Relaxed point defects in PtGe2O6 (Pbcn)

Each is one defect in a periodic cell, named by the atoms that it adds and removes. Nearby atoms may have rearranged, and its site needn't be the most stable one. Unless it was free, the lattice is the bulk crystal's, which may come from another functional.

One O vacancy (Ge32O95Pt16), relaxed in r2SCAN:
143
Lattice="0 0 9.8828 -8.6567 0 -4.9414 0 -16.2986 -9.8828" pbc="T T T"
O -5.347 -15.734 -12.07
Pt -6.582 -14.337 -11.294
Ge -8.646 -11.685 -11.087
O -7.719 -15.697 -10.292
O -7.525 -12.903 -10.268
O -7.622 -10.256 -10.346
O -3.363 -15.723 -10.222
O -5.358 -11.511 -9.523
O -5.388 -14.134 -9.321
Ge -0.145 -15.621 -8.706
Ge -8.646 -15.47 -8.678
Ge -6.456 -12.817 -8.671
Ge -4.371 -15.442 -8.64
Ge -2.162 -12.765 -8.637
Pt -8.646 -10.072 -8.634
O -7.526 -14.183 -7.87
O -3.174 -14.17 -7.859
O -7.626 -6.03 -7.879
O -7.61 -11.542 -7.767
O -3.289 -11.526 -7.764
O -7.469 -8.72 -7.743
O -1.018 -15.729 -7.096
O -1.076 -12.955 -7.066
O -5.504 -7.579 -7.071
O -5.335 -15.724 -7.05
O -5.48 -12.902 -6.988
O -5.351 -10.26 -6.939
Pt -2.159 -14.367 -6.17
Ge -8.639 -11.688 -6.169
Ge -4.322 -11.677 -6.177
Ge -6.483 -8.959 -6.171
Ge -2.152 -8.961 -6.17
Pt -8.655 -6.229 -6.175
Pt -4.326 -6.231 -6.174
Pt -6.519 -14.371 -6.141
O -7.61 -10.276 -5.399
O -3.286 -10.265 -5.405
O -7.538 -2.116 -5.427
O -7.703 -15.739 -5.263
O -3.368 -15.7 -5.278
O -3.202 -12.925 -5.284
O -7.473 -7.58 -5.278
O -3.141 -7.578 -5.276
O -7.626 -4.766 -5.3
O -7.54 -12.94 -5.217
O -5.343 -11.5 -4.58
O -1.042 -11.518 -4.569
O -5.5 -8.712 -4.598
O -1.171 -8.717 -4.594
O -5.464 -3.372 -4.586
O -1.131 -14.167 -4.462
O -5.363 -6.027 -4.474
O -5.565 -14.204 -4.402
Ge -4.331 -15.502 -3.695
Ge -2.155 -12.76 -3.688
Ge -6.408 -12.696 -3.66
Pt -8.65 -10.079 -3.699
Pt -4.309 -10.054 -3.697
Ge -6.493 -7.339 -3.703
Ge -2.157 -7.337 -3.702
Ge -4.332 -4.619 -3.707
Pt -6.505 -1.915 -3.722
O -3.194 -14.176 -2.931
O -7.625 -6.028 -2.938
O -3.296 -6.031 -2.937
O -7.618 -11.552 -2.821
O -3.27 -11.508 -2.816
O -7.472 -8.723 -2.806
O -3.138 -8.71 -2.798
O -7.537 -3.373 -2.838
O -3.206 -3.38 -2.836
O -7.71 -0.564 -2.845
O -0.981 -15.736 -2.149
O -5.398 -12.891 -2.138
O -1.115 -12.928 -2.099
O -5.507 -7.579 -2.132
O -1.171 -7.581 -2.129
O -5.366 -4.775 -2.112
O -1.038 -4.773 -2.111
O -5.348 -10.257 -1.998
O -1.017 -10.27 -1.989
O -5.472 -2.116 -2.019
Pt -2.161 -14.389 -1.236
Ge -4.313 -11.673 -1.216
Ge -6.487 -8.958 -1.23
Ge -2.15 -8.96 -1.228
Pt -8.655 -6.228 -1.234
Pt -4.327 -6.233 -1.234
Ge -6.495 -3.53 -1.245
Ge -2.181 -3.535 -1.24
Ge -4.361 -0.781 -1.239
O -3.284 -10.262 -0.457
O -7.528 -2.113 -0.482
O -3.224 -2.124 -0.48
O -3.171 -12.916 -0.354
O -7.623 -4.767 -0.361
O -3.295 -4.778 -0.357
O -7.472 -7.576 -0.336
O -3.14 -7.58 -0.335
O -5.501 -8.712 0.344
O -1.169 -8.721 0.349
O -5.34 -0.551 0.332
O -1.047 -0.618 0.278
O -1.032 -11.532 0.366
O -5.462 -3.379 0.352
O -1.151 -3.381 0.357
O -1.119 -14.2 0.478
O -5.363 -6.031 0.467
O -1.032 -6.031 0.469
Pt -4.322 -10.061 1.241
Ge -6.492 -7.339 1.24
Ge -2.161 -7.34 1.243
Ge -4.338 -4.625 1.234
Ge -0.008 -4.617 1.235
Pt -6.494 -1.918 1.222
Pt -2.207 -1.935 1.228
O -3.296 -6.031 2.005
O -3.139 -8.716 2.141
O -7.53 -3.378 2.104
O -3.219 -3.382 2.121
O -7.67 -0.564 2.104
O -3.372 -0.561 2.122
O -1.171 -7.582 2.813
O -5.369 -4.779 2.83
O -1.039 -4.771 2.83
O -1.027 -10.283 2.945
O -5.469 -2.122 2.928
O -1.146 -2.112 2.927
Ge -6.495 -3.533 3.698
Ge -2.168 -3.527 3.708
Ge -4.345 -0.8 3.697
Ge -0.004 -0.804 3.713
O -3.205 -2.109 4.466
O -3.296 -4.769 4.585
O -1.132 -3.371 5.295
O -5.32 -0.572 5.267
O -1 -0.565 5.274
O -1.032 -6.026 5.409
Ge -0.003 -4.616 6.176
Pt -2.175 -1.917 6.169
O -3.347 -0.571 7.075
O -1.14 -2.13 7.864
Ge -0.007 -0.831 8.593
